Relaxed crystal structures

Li4Al4Ti2Nb4WO25 (P1), relaxed in r2SCAN:
{"group": "P1", "cell": {"a": 11.254, "b": 11.065, "c": 3.773, "alpha": 80.18, "beta": 80.36, "gamma": 90.54}, "sites": [["Nb", "1a", 0.993, 0.003, 0.028], ["Nb", "1a", 0.3088, 0.8775, 0.9096], ["Nb", "1a", 0.6794, 0.1298, 0.0981], ["Ti", "1a", 0.1052, 0.3291, 0.7853], ["Ti", "1a", 0.8887, 0.6751, 0.2204], ["Al", "1a", 0.1993, 0.54, 0.1326], ["Al", "1a", 0.7938, 0.4667, 0.8721], ["Al", "1a", 0.373, 0.4651, 0.5833], ["Al", "1a", 0.6144, 0.5322, 0.4289], ["Nb", "1a", 0.4362, 0.2109, 0.6789], ["W", "1a", 0.5515, 0.7895, 0.3321], ["Li", "1a", 0.3021, 0.6844, 0.5091], ["Li", "1a", 0.6865, 0.3187, 0.4998], ["Li", "1a", 0.9595, 0.4235, 0.3108], ["Li", "1a", 0.0323, 0.5792, 0.6965], ["O", "1a", 1.0046, -0.0019, 0.5099], ["O", "1a", 0.1609, 0.9358, 0.9586], ["O", "1a", 0.8266, 0.0624, 0.0628], ["O", "1a", 0.0596, 0.173, 0.8879], ["O", "1a", 0.9245, 0.8323, 0.1255], ["O", "1a", 0.3655, 0.8529, 0.3933], ["O", "1a", 0.6327, 0.1443, 0.6141], ["O", "1a", 0.1238, 0.3742, 0.2534], ["O", "1a", 0.8664, 0.6318, 0.7532], ["O", "1a", 0.2063, 0.5287, 0.6347], ["O", "1a", 0.7837, 0.4757, 0.3726], ["O", "1a", 0.4883, 0.1922, 0.1621], ["O", "1a", 0.5132, 0.8017, 0.8449], ["O", "1a", 0.3833, 0.0449, 0.7877], ["O", "1a", 0.607, 0.9469, 0.2251], ["O", "1a", 0.9559, 0.4067, 0.821], ["O", "1a", 0.0355, 0.6001, 0.1844], ["O", "1a", 0.2966, 0.2965, 0.7059], ["O", "1a", 0.6888, 0.7107, 0.3027], ["O", "1a", 0.2585, 0.7089, 0.0184], ["O", "1a", 0.7343, 0.2936, 0.9883], ["O", "1a", 0.35, 0.4791, 0.0878], ["O", "1a", 0.6421, 0.5263, 0.9181], ["O", "1a", 0.52, 0.3836, 0.5505], ["O", "1a", 0.4712, 0.6234, 0.4549]]}

Li4Al2Ti5Nb4O25 (P1), relaxed in HSEsol:
{"group": "P1", "cell": {"a": 11.091, "b": 11.14, "c": 3.758, "alpha": 80.31, "beta": 80.25, "gamma": 88.53}, "sites": [["Nb", "1a", 0, 0, 0.03], ["Nb", "1a", 0.3273, 0.8884, 0.8958], ["Nb", "1a", 0.6876, 0.1466, 0.0863], ["Nb", "1a", 0.1279, 0.3302, 0.7764], ["Ti", "1a", 0.8823, 0.6877, 0.2215], ["Al", "1a", 0.2018, 0.5687, 0.1196], ["Al", "1a", 0.8082, 0.4708, 0.8654], ["Ti", "1a", 0.3881, 0.4698, 0.5759], ["Ti", "1a", 0.6232, 0.5661, 0.4101], ["Ti", "1a", 0.4522, 0.2017, 0.677], ["Ti", "1a", 0.5631, 0.8324, 0.3063], ["Li", "1a", 0.3145, 0.7023, 0.4958], ["Li", "1a", 0.6962, 0.3332, 0.4895], ["Li", "1a", 0.9734, 0.4436, 0.2965], ["Li", "1a", 0.0351, 0.5923, 0.6914], ["O", "1a", 0.0068, 0.0184, 0.499], ["O", "1a", 0.1701, 0.9463, 0.9455], ["O", "1a", 0.8423, 0.0844, 0.0402], ["O", "1a", 0.079, 0.1792, 0.8797], ["O", "1a", 0.9303, 0.8411, 0.1257], ["O", "1a", 0.3721, 0.8684, 0.3837], ["O", "1a", 0.6408, 0.1656, 0.6006], ["O", "1a", 0.1375, 0.382, 0.2453], ["O", "1a", 0.8707, 0.6417, 0.7491], ["O", "1a", 0.2078, 0.5439, 0.629], ["O", "1a", 0.8011, 0.4887, 0.36], ["O", "1a", 0.497, 0.2044, 0.1533], ["O", "1a", 0.5152, 0.8293, 0.8319], ["O", "1a", 0.3868, 0.058, 0.7817], ["O", "1a", 0.6262, 0.9765, 0.2028], ["O", "1a", 0.9718, 0.4163, 0.8108], ["O", "1a", 0.0379, 0.6109, 0.1807], ["O", "1a", 0.3114, 0.3062, 0.6957], ["O", "1a", 0.697, 0.7237, 0.2944], ["O", "1a", 0.2677, 0.7235, 0.0087], ["O", "1a", 0.7448, 0.3108, 0.9765], ["O", "1a", 0.3516, 0.4909, 0.0835], ["O", "1a", 0.6539, 0.5394, 0.9081], ["O", "1a", 0.535, 0.4018, 0.5362], ["O", "1a", 0.4721, 0.6281, 0.4545]]}

Li4Al2Ti5Nb4O25 (Cmc21), relaxed in r2SCAN:
{"group": "Cmc2_1", "cell": {"a": 18.798, "b": 9.719, "c": 10.009}, "sites": [["Al", "4a", 0, 0.1666, 0.2387], ["Li", "8b", 0.2056, 0.1831, 0.2499], ["Li", "8b", 0.4046, 0.1928, 0.248], ["Al", "4a", 0, 0.1303, 0.5624], ["Nb", "8b", 0.1947, 0.1306, 0.5666], ["Nb", "8b", 0.3993, 0.1324, 0.5578], ["Ti", "4a", 0, 0.134, 0.9107], ["Ti", "8b", 0.2014, 0.1374, 0.9213], ["Ti", "8b", 0.4031, 0.1407, 0.9297], ["O", "4a", 0, 0.8023, 0.2394], ["O", "8b", 0.2005, 0.7869, 0.2423], ["O", "8b", 0.4193, 0.7755, 0.2409], ["O", "4a", 0, 0.0534, 0.1028], ["O", "8b", 0.1986, 0.0533, 0.1075], ["O", "8b", 0.3981, 0.0501, 0.109], ["O", "4a", 0, 0.0559, 0.38], ["O", "8b", 0.2054, 0.0392, 0.3796], ["O", "8b", 0.4018, 0.0376, 0.3792], ["O", "4a", 0, 0.3177, 0.0286], ["O", "8b", 0.199, 0.3191, 0.0546], ["O", "8b", 0.4027, 0.3294, 0.0481], ["O", "4a", 0, 0.3135, 0.4591], ["O", "8b", 0.1967, 0.307, 0.4332], ["O", "8b", 0.3982, 0.3137, 0.4332]]}
